Relaxed surfaces of MgSc2BeO5 (Pbam)

Miller indices refer to the conventional cell with roughly a = 9.8 Å, b = 12.6 Å, c = 3.2 Å. A slab's termination, or an adsorbate's site, needn't be the most stable one. Unless it was free, the lattice is the bulk crystal's, which may come from another functional.

A (201) slab (16 Be, 16 Mg, 80 O and 32 Sc atoms), relaxed in r2SCAN:
144
Lattice="11.4731 0 0 0 12.744 0 0 0 25.3908" pbc="T T F"
Mg 2.989 0.305 7.904
O 4.031 1.861 8.098
O 10.023 3.797 8.065
O 4.337 9.545 8.207
O 1.277 1.047 8.269
O 7.011 5.368 8.271
O 4.275 6.836 8.309
O 1.472 8.215 8.257
O 10.126 9.627 8.259
O 7.307 10.877 8.251
O 10.104 12.427 8.322
Be 5.004 8.162 8.533
Be 10.75 11.04 8.565
Sc 10.705 1.626 8.675
Sc 5.122 5.075 8.717
Be 5.415 1.744 8.834
Sc 8.151 3.783 8.753
Be 11.193 4.482 8.822
Sc 11.051 7.832 8.842
Sc 8.245 9.232 8.823
Mg 2.341 6.504 8.857
Sc 2.425 9.801 8.852
Sc 5.465 11.136 8.878
Mg 8.139 12.605 8.883
Sc 2.378 2.728 8.984
O 0.293 5.887 9.113
O 6.051 0.374 9.162
O 8.734 1.814 9.303
O 6.051 3.099 9.296
O 3.127 4.558 9.267
O 3.256 11.777 9.286
O 6.36 8.271 9.381
O 0.623 10.902 9.438
O 0.472 3.272 9.494
O 9.045 7.377 9.455
Mg 7.308 6.432 9.945
Mg 1.247 12.734 10.097
O 8.168 4.535 10.66
O 11.06 0.98 10.777
O 2.384 1.805 10.776
O 5.388 5.463 10.75
O 11.307 8.219 10.822
O 8.386 9.644 10.848
O 2.555 6.82 10.871
O 2.642 9.484 10.856
O 5.512 10.858 10.853
O 8.307 12.291 10.901
Sc 9.033 1.442 11.287
Sc 6.336 3.618 11.305
Sc 3.354 4.98 11.309
Be 3.285 8.105 11.264
Sc 6.397 9.066 11.332
Be 9.012 11.002 11.306
Mg 0.599 6.344 11.379
Sc 0.597 10.019 11.373
Sc 3.588 11.398 11.431
Mg 6.339 12.739 11.377
Sc 0.576 2.746 11.472
Be 9.462 4.611 11.54
Sc 9.381 7.762 11.461
Be 3.726 1.764 11.575
O 4.398 0.45 11.937
O 7.133 1.874 11.923
O 10.142 5.912 11.947
O 4.348 3.146 11.955
O 10.067 3.241 12
O 1.469 4.507 11.986
O 7.339 7.28 11.97
O 4.627 8.153 12.048
O 1.538 11.853 11.987
O 10.331 10.922 12.132
Mg 5.575 6.369 12.649
Mg 11.158 12.741 12.742
O 0.633 1.781 13.343
O 6.402 4.55 13.259
O 9.394 0.908 13.421
O 3.723 5.481 13.404
O 0.913 9.518 13.435
O 6.667 9.613 13.39
O 3.791 10.879 13.405
O 6.591 12.284 13.444
O 0.862 6.822 13.454
O 9.6 8.246 13.468
Be 1.534 8.136 13.816
Sc 7.353 1.39 13.929
Sc 4.684 9.118 13.919
Be 7.271 10.983 13.851
Sc 4.664 3.647 14.018
Sc 1.672 5.026 13.96
Mg 10.394 6.367 14.014
Mg 4.661 12.716 14.012
Be 1.976 1.733 14.126
Sc 10.336 2.694 14.059
Be 7.722 4.63 14.085
Sc 7.701 7.814 14.103
Sc 10.398 9.99 14.086
Sc 1.906 11.352 14.082
O 2.706 0.448 14.52
O 2.618 3.112 14.535
O 8.347 3.272 14.543
O 11.221 4.486 14.537
O 8.426 5.919 14.489
O 5.427 1.847 14.569
O 5.674 7.352 14.614
O 2.876 8.177 14.615
O 11.346 11.835 14.641
O 8.565 10.907 14.731
Mg 4.013 6.362 15.294
Mg 9.425 0.06 15.446
O 7.689 1.005 15.936
O 4.788 9.644 15.896
O 10.373 1.899 16.01
O 4.637 4.53 15.953
O 2.005 5.405 16.105
O 7.999 8.186 16.088
O 10.682 9.471 16.094
O 2.134 10.93 16.123
O 10.682 6.746 16.228
O 4.967 12.259 16.278
Sc 2.882 9.1 16.407
Mg 2.919 0.132 16.534
Sc 5.682 1.46 16.549
Sc 2.835 3.429 16.538
Sc 11.268 4.764 16.513
Mg 8.595 6.233 16.508
Sc 8.488 2.86 16.567
Be 11.318 8.116 16.556
Sc 8.582 10.155 16.638
Be 5.541 10.854 16.569
Sc 6.029 7.998 16.716
Sc 0.139 11.447 16.674
Be 5.984 4.668 16.826
Be 0.256 1.79 16.858
O 0.985 0.464 17.082
O 3.789 1.843 17.133
O 6.607 3.254 17.132
O 9.426 4.505 17.139
O 6.629 6.055 17.068
O 3.983 7.419 17.122
O 9.722 11.74 17.12
O 0.924 3.173 17.184
O 1.229 8.233 17.293
O 6.711 10.169 17.325
Mg 2.271 6.677 17.487

A (001) slab (16 Be, 16 Mg, 80 O and 32 Sc atoms), relaxed in r2SCAN:
144
Lattice="9.6157 0 0 0 12.744 0 0 0 27.4172" pbc="T T F"
O 0.751 1.831 7.384
O 8.865 10.913 7.384
Sc 9.422 3.608 7.632
O 8.424 5.315 7.592
O 1.191 7.429 7.592
Sc 0.194 9.136 7.632
Mg 0 0 7.66
Mg 0 6.372 8.888
O 8.185 0.359 8.957
Sc 2.044 1.624 8.986
Be 7.35 1.652 9.03
O 3.324 3.172 9.013
O 1.031 4.432 8.965
Be 2.638 4.546 8.992
Sc 7.058 5.107 9.038
Sc 2.557 7.637 9.038
Be 6.978 8.199 8.992
O 8.584 8.312 8.965
O 6.292 9.572 9.013
Be 2.266 11.092 9.03
Sc 7.571 11.12 8.986
O 1.431 12.385 8.957
O 5.829 1.628 9.061
O 8.127 3.049 9.05
O 1.489 9.695 9.05
O 3.787 11.117 9.061
O 3.356 5.863 9.153
O 6.26 6.881 9.153
Mg 4.808 0 9.411
Sc 4.756 2.737 10.408
Sc 4.86 10.007 10.408
O 5.784 4.488 10.539
Mg 4.808 6.372 10.546
O 3.832 8.256 10.539
Mg 0 0 10.629
O 3.596 0.94 10.625
O 0.904 1.878 10.583
O 8.459 5.469 10.561
O 1.157 7.275 10.561
O 8.712 10.866 10.583
O 6.02 11.804 10.625
Sc 9.524 3.649 10.662
Sc 0.092 9.095 10.662
O 8.257 0.451 12.13
Sc 2.244 1.417 12.142
Be 7.432 1.747 12.142
O 5.87 1.82 12.137
O 3.405 3.249 12.129
O 1.063 4.546 12.133
Be 2.647 4.622 12.128
Sc 6.996 4.959 12.146
Mg 0 6.372 12.141
Sc 2.62 7.785 12.146
Be 6.969 8.122 12.128
O 8.553 8.198 12.133
O 6.21 9.495 12.129
O 3.746 10.924 12.137
Be 2.184 10.997 12.142
Sc 7.372 11.327 12.142
O 1.359 12.293 12.13
Mg 4.808 0 12.224
O 8.204 3.13 12.166
O 3.451 5.929 12.168
O 6.165 6.815 12.168
O 1.411 9.614 12.166
Sc 4.767 2.741 13.639
Sc 4.848 10.003 13.639
Mg 0 0 13.701
O 3.649 0.909 13.72
O 0.969 1.877 13.703
O 5.776 4.495 13.714
O 8.457 5.463 13.697
Mg 4.808 6.372 13.716
O 1.158 7.281 13.697
O 3.839 8.249 13.714
O 8.647 10.867 13.703
O 5.966 11.835 13.72
Sc 9.575 3.631 13.778
Sc 0.041 9.113 13.778
O 8.259 0.443 15.249
Mg 0 6.372 15.194
O 1.357 12.301 15.249
Mg 4.808 0 15.277
Sc 2.188 1.413 15.271
Be 7.455 1.75 15.289
O 5.871 1.826 15.284
O 8.213 3.123 15.288
O 3.397 3.242 15.251
O 1.062 4.552 15.28
Be 2.624 4.625 15.275
Sc 7.052 4.955 15.276
O 3.449 5.921 15.288
O 6.167 6.823 15.288
Sc 2.564 7.789 15.276
Be 6.992 8.119 15.275
O 8.554 8.192 15.28
O 6.219 9.502 15.251
O 1.402 9.621 15.288
O 3.745 10.918 15.284
Be 2.161 10.994 15.289
Sc 7.428 11.331 15.271
Sc 4.716 2.723 16.755
O 5.712 4.494 16.834
O 8.404 5.432 16.793
Mg 4.808 6.372 16.788
O 1.212 7.312 16.793
O 3.904 8.25 16.834
Sc 4.9 10.021 16.755
Mg 0 0 16.871
O 3.651 0.903 16.857
O 0.976 1.884 16.878
O 8.64 10.86 16.878
O 5.964 11.841 16.857
Sc 9.563 3.635 17.009
Sc 0.052 9.109 17.009
Mg 0 6.372 18.006
O 8.163 0.509 18.264
O 1.452 12.235 18.264
Sc 2.251 1.265 18.379
Be 7.445 1.827 18.426
O 8.132 3.2 18.404
O 3.319 3.323 18.367
O 1.021 4.744 18.356
Be 2.542 4.72 18.388
Sc 6.852 4.748 18.432
Sc 2.764 7.996 18.432
Be 7.074 8.024 18.388
O 8.595 8 18.356
O 6.297 9.421 18.367
O 1.484 9.544 18.404
Be 2.17 10.918 18.426
Sc 7.365 11.479 18.379
Mg 4.808 0 18.529
O 5.839 1.94 18.452
O 3.377 6.013 18.46
O 6.239 6.731 18.46
O 3.777 10.804 18.452
O 3.616 1.057 19.825
Sc 4.614 2.764 19.786
Mg 4.808 6.372 19.757
Sc 5.001 9.98 19.786
O 5.999 11.687 19.825
O 5.559 4.541 20.033
O 4.057 8.203 20.033

A (111) slab (16 Be, 16 Mg, 80 O and 32 Sc atoms), relaxed in r2SCAN:
144
Lattice="10.1121 0 0 0.9684 13.0868 0 0 0 26.7662" pbc="T T F"
O 3.418 0.66 7.729
Be 2.933 11.527 7.791
O 8.176 3.02 7.864
O 1.756 12.361 7.855
Sc 7.129 4.612 8.098
O 6.432 6.501 8.101
O 0.943 6.966 8.31
O 9.336 10.544 8.31
O 4.101 10.879 8.308
Sc 4.463 2.184 8.403
Sc 10.124 8.7 8.37
Be 7.118 7.764 8.601
Sc 1.636 0.966 8.678
O 5.413 3.962 8.819
O 6.51 9.166 8.77
O 0.592 3.999 9.142
Mg 10.212 12.227 9.052
Mg 4.726 6.022 9.158
O 8.614 7.679 9.162
O 3.791 7.76 9.172
Mg 4.971 12.432 9.245
Mg 9.783 5.769 9.275
O 2.809 2.619 9.414
Sc 7.69 10.668 9.442
Be 2.071 4.046 9.477
Sc 9.091 2.871 9.614
Sc 4.696 9.432 9.633
O 10.026 1.037 9.732
O 5.126 1.004 9.834
O 8.022 4.746 9.942
O 2.929 5.228 9.918
O 8.354 12.588 9.938
Sc 2.126 7.12 9.95
Be 6.673 0.828 10.18
O 0.874 8.935 10.182
O 2.453 0.013 10.383
O 5.72 11.146 10.598
Be 1.616 10.218 10.732
O 7.326 2.116 10.758
O 10.935 11.527 10.831
Sc 6.211 3.972 10.908
O 5.44 5.866 11.051
O 10.209 6.313 11.135
O 3.104 10.056 11.149
Sc 9.196 8.146 11.202
O 8.281 9.981 11.218
Sc 3.529 1.669 11.259
Sc 0.616 0.233 11.522
Be 6.183 7.114 11.554
O 5.46 8.503 11.584
O 4.524 3.308 11.814
O 9.66 3.322 11.86
Mg 3.619 5.223 11.933
Mg 8.667 5.164 11.976
O 2.695 7.094 12.032
Mg 4.055 11.719 11.967
Mg 9.165 11.71 11.962
O 7.661 7.057 12.062
O 1.77 1.903 12.303
Be 1.032 3.309 12.323
Sc 6.532 10.207 12.327
Sc 3.683 8.738 12.639
O 4.112 0.338 12.709
O 9.073 0.37 12.681
Sc 8.165 2.192 12.688
O 7.077 4.05 12.802
O 1.846 4.505 12.841
Sc 1.039 6.381 12.966
O 7.384 11.951 13.03
Be 5.626 0.171 13.119
O 10.008 8.247 13.114
O 2.49 12.355 13.265
O 4.716 10.435 13.502
Be 10.725 9.533 13.647
O 6.343 1.457 13.652
O 9.935 10.84 13.736
Sc 5.2 3.323 13.801
O 4.392 5.199 13.925
O 9.274 5.654 13.964
Sc 2.556 0.965 14.127
Sc 8.185 7.511 14.078
O 7.277 9.334 14.085
O 2.126 9.366 14.057
Be 5.206 6.395 14.444
Sc 10.787 12.584 14.439
O 4.468 7.801 14.464
O 3.543 2.609 14.735
O 8.69 2.647 14.704
Mg 2.619 4.481 14.833
Mg 7.684 4.54 14.791
Mg 3.152 11.072 14.799
Mg 8.154 11.081 14.804
O 6.691 6.382 14.906
O 1.714 6.396 14.952
O 0.778 1.201 15.182
Be 10.167 2.589 15.213
Sc 5.623 9.471 15.244
Sc 2.709 8.035 15.507
O 9.038 12.809 15.548
Sc 7.154 1.558 15.564
O 6.142 3.39 15.632
O 4.102 12.735 15.618
O 0.798 3.837 15.716
Sc 10.14 5.732 15.858
O 6.384 11.264 15.935
O 9.024 7.588 16.008
Be 5.59 12.572 16.034
O 1.487 11.645 16.168
O 3.786 9.69 16.383
O 5.364 0.769 16.584
Be 9.677 8.876 16.586
Sc 4.112 2.584 16.816
O 3.309 4.476 16.849
O 8.328 4.958 16.825
O 8.965 10.203 16.828
O 1.112 8.7 16.932
O 6.324 8.667 17.034
Sc 1.542 0.271 17.133
Sc 7.26 6.833 17.152
Be 4.168 5.658 17.289
Sc 9.629 12.122 17.324
O 3.43 7.085 17.352
Mg 6.568 3.935 17.491
Mg 2.236 10.359 17.521
O 2.447 1.944 17.594
O 7.736 2.025 17.604
Mg 1.513 3.682 17.608
O 5.647 5.705 17.624
Mg 7.107 10.564 17.714
O 0.826 5.741 17.947
O 9.84 0.538 17.996
Sc 4.602 8.738 18.088
Be 9.233 1.94 18.165
Sc 6.227 1.004 18.396
Sc 1.775 7.52 18.363
O 5.296 2.738 18.457
O 3.106 11.911 18.458
O 7.983 12.247 18.456
O 9.919 3.203 18.665
Sc 9.222 5.092 18.669
O 8.174 6.684 18.902
O 5.451 10.43 18.911
O 2.82 9.044 19.037
Be 4.273 11.264 18.976

A (010) slab (4 Be, 4 Mg, 20 O and 8 Sc atoms), relaxed in r2SCAN:
36
Lattice="3.1293 0 0 0 9.6157 0 0 0 27.7486" pbc="T T F"
O 1.565 6.076 7.453
Sc 0 4.973 7.95
O 1.565 3.553 8.51
O 0 8.658 8.818
Sc 1.565 7.513 9.027
Be 1.565 2.286 9.191
O 0 5.851 9.745
O 1.565 1.315 10.249
Mg 1.565 4.971 10.733
Mg 0 9.499 10.652
O 1.565 8.212 11.115
O 0 3.663 11.572
Sc 1.565 2.237 12.125
Be 1.565 7.462 12.42
O 0 0.985 12.557
O 1.565 5.889 12.561
Sc 0 4.775 13.447
O 1.565 8.227 13.817
O 1.565 3.419 13.932
Sc 0 9.583 14.302
O 1.565 1.081 15.188
O 0 5.793 15.192
Be 1.565 2.654 15.329
Sc 1.565 7.045 15.624
O 0 8.471 16.177
O 1.565 3.404 16.634
Mg 1.565 0.163 17.016
Mg 0 4.691 17.097
O 1.565 6.123 17.499
O 0 1.043 18.004
Be 1.565 7.094 18.558
Sc 1.565 2.705 18.722
O 0 3.85 18.93
O 1.565 8.361 19.239
Sc 0 0.165 19.799
O 1.565 1.268 20.296

A (201) slab (24 Be, 24 Mg, 120 O and 48 Sc atoms), relaxed in r2SCAN with the first 74 atoms held:
216
Lattice="11.4731 0 0 0 12.744 0 0 0 30.6362" pbc="T T F"
Mg 11.235 0 12.695
Mg 5.498 6.372 12.695
O 0.673 1.83 13.288
O 6.41 4.542 13.288
O 9.427 0.904 13.385
O 3.69 5.468 13.385
O 0.895 6.827 13.433
O 0.918 9.506 13.448
O 6.654 9.61 13.448
O 6.632 12.289 13.433
O 9.552 8.245 13.467
O 3.815 10.871 13.467
Sc 7.375 1.398 13.917
Sc 1.638 4.974 13.917
Be 1.564 8.132 13.868
Be 7.301 10.984 13.868
Mg 4.645 0 14.007
Sc 10.366 2.736 13.997
Sc 4.629 3.636 13.997
Mg 10.381 6.372 14.007
Sc 4.66 9.108 14.017
Sc 10.397 10.008 14.017
Be 1.989 1.76 14.145
Be 7.726 4.612 14.145
Sc 7.652 7.77 14.097
Sc 1.915 11.346 14.097
O 5.475 1.873 14.547
O 11.211 4.499 14.547
O 2.658 0.455 14.58
O 2.635 3.134 14.566
O 8.372 3.238 14.566
O 8.395 5.917 14.58
O 5.6 7.276 14.628
O 11.336 11.84 14.628
O 2.88 8.202 14.725
O 8.617 10.914 14.725
Mg 9.528 0 15.318
Mg 3.791 6.372 15.318
O 10.439 1.83 15.911
O 4.703 4.542 15.911
O 7.72 0.904 16.008
O 1.983 5.468 16.008
O 10.661 6.827 16.056
O 7.845 8.245 16.089
O 10.684 9.506 16.071
O 4.947 9.61 16.071
O 2.108 10.871 16.089
O 4.925 12.289 16.056
Sc 5.668 1.398 16.539
Sc 11.404 4.974 16.539
Be 11.33 8.132 16.491
Be 5.594 10.984 16.491
Mg 2.938 0 16.629
Sc 8.659 2.736 16.619
Sc 2.922 3.636 16.619
Mg 8.674 6.372 16.629
Sc 2.953 9.108 16.64
Sc 8.69 10.008 16.64
Sc 5.944 7.77 16.719
Sc 0.208 11.346 16.719
Be 0.282 1.76 16.768
Be 6.019 4.612 16.768
O 0.951 0.455 17.203
O 3.768 1.873 17.169
O 0.928 3.134 17.188
O 6.665 3.238 17.188
O 9.504 4.499 17.169
O 6.687 5.917 17.203
O 3.893 7.276 17.251
O 1.173 8.202 17.348
O 6.91 10.914 17.348
O 9.629 11.84 17.251
Mg 7.821 0 17.941
Mg 2.084 6.372 17.941
Mg 3.02 0.291 7.899
O 4.055 1.855 8.074
O 10.009 3.811 8.051
O 1.298 1.026 8.237
O 4.337 9.549 8.209
O 7.009 5.376 8.28
O 4.278 6.839 8.308
O 1.462 8.218 8.263
O 10.111 9.621 8.279
O 7.304 10.873 8.256
O 10.108 12.416 8.307
Be 5 8.165 8.546
Be 10.749 11.031 8.567
Sc 10.715 1.607 8.65
Sc 5.123 5.075 8.718
Be 5.428 1.746 8.836
Sc 8.15 3.788 8.756
Be 11.191 4.481 8.796
Sc 11.04 7.826 8.846
Sc 8.228 9.227 8.85
Sc 2.393 2.723 8.937
Mg 2.34 6.507 8.85
Sc 2.428 9.799 8.852
Sc 5.468 11.13 8.897
Mg 8.142 12.603 8.871
O 0.285 5.886 9.108
O 6.053 0.371 9.174
O 3.127 4.556 9.243
O 8.747 1.81 9.289
O 6.056 3.101 9.307
O 3.26 11.776 9.305
O 0.485 3.259 9.433
O 6.34 8.281 9.418
O 0.63 10.893 9.434
O 9.025 7.375 9.471
Mg 7.28 6.433 9.97
Mg 1.287 12.722 10.07
O 11.084 0.968 10.746
O 2.403 1.801 10.731
O 8.163 4.546 10.663
O 5.381 5.466 10.758
O 11.294 8.216 10.827
O 2.566 6.824 10.859
O 2.648 9.483 10.859
O 8.369 9.641 10.876
O 5.518 10.861 10.874
O 8.315 12.287 10.884
Sc 9.051 1.426 11.273
Sc 6.345 3.633 11.327
Sc 3.347 4.975 11.289
Be 3.281 8.106 11.287
Be 9.014 11 11.296
Sc 0.593 2.744 11.412
Mg 0.604 6.36 11.386
Sc 6.377 9.069 11.384
Sc 0.618 10.002 11.368
Mg 6.349 12.74 11.383
Be 9.462 4.617 11.528
Sc 9.365 7.759 11.468
Sc 3.602 11.376 11.464
Be 3.73 1.758 11.553
O 7.154 1.874 11.927
O 4.347 3.14 11.938
O 1.453 4.508 11.928
O 4.39 0.446 11.952
O 10.081 3.244 11.956
O 10.132 5.915 11.964
O 7.308 7.274 11.998
O 1.559 11.845 11.985
O 4.599 8.178 12.109
O 10.351 10.923 12.1
O 8.721 1.806 18.527
O 2.968 4.551 18.536
O 6.012 0.902 18.638
O 0.287 5.473 18.651
O 8.929 6.818 18.684
O 6.165 8.246 18.709
O 8.972 9.512 18.698
O 3.238 9.616 18.68
O 0.394 10.88 18.708
O 3.187 12.287 18.672
Be 9.59 8.13 19.084
Be 3.857 10.989 19.108
Sc 3.955 1.387 19.168
Sc 9.718 5.004 19.172
Sc 1.253 9.116 19.224
Mg 1.242 12.732 19.25
Be 10.039 1.734 19.349
Sc 6.943 2.697 19.252
Sc 1.228 3.63 19.269
Be 4.305 4.628 19.34
Mg 6.97 6.368 19.253
Sc 6.974 10.005 19.309
Sc 9.972 11.347 19.347
Sc 4.268 7.798 19.363
O 10.754 0.452 19.777
O 2.026 1.844 19.809
O 10.671 3.111 19.778
O 4.95 3.269 19.761
O 7.802 4.489 19.762
O 5.004 5.915 19.752
O 2.235 7.34 19.89
O 10.917 8.173 19.905
O 7.938 11.838 19.878
O 5.156 10.918 19.973
Mg 0.559 6.35 20.566
Mg 6.039 0.061 20.667
O 4.294 1.003 21.166
O 6.98 1.909 21.218
O 1.216 4.521 21.202
O 1.362 9.632 21.203
O 10.059 5.404 21.332
O 4.572 8.182 21.347
O 7.263 9.473 21.329
O 10.192 10.928 21.393
O 7.267 6.743 21.463
O 1.561 12.258 21.528
Sc 7.851 4.758 21.739
Sc 10.926 9.095 21.7
Mg 10.979 0.135 21.786
Sc 2.28 1.454 21.79
Sc 5.092 2.855 21.787
Sc 10.892 3.427 21.785
Mg 5.178 6.231 21.765
Be 7.891 8.118 21.8
Be 2.128 10.853 21.84
Sc 5.17 10.16 21.88
Sc 8.196 11.447 21.919
Sc 2.604 7.979 21.986
Be 8.319 1.793 22.09
Be 2.57 4.659 22.07
O 9.041 0.467 22.328
O 3.211 6.044 22.329
O 0.384 1.846 22.373
O 3.208 3.248 22.357
O 8.982 3.177 22.428
O 6.016 4.501 22.38
O 0.548 7.398 22.399
O 6.31 11.748 22.357
O 9.264 8.227 22.562
O 3.31 10.183 22.585
Mg 10.299 6.663 22.738
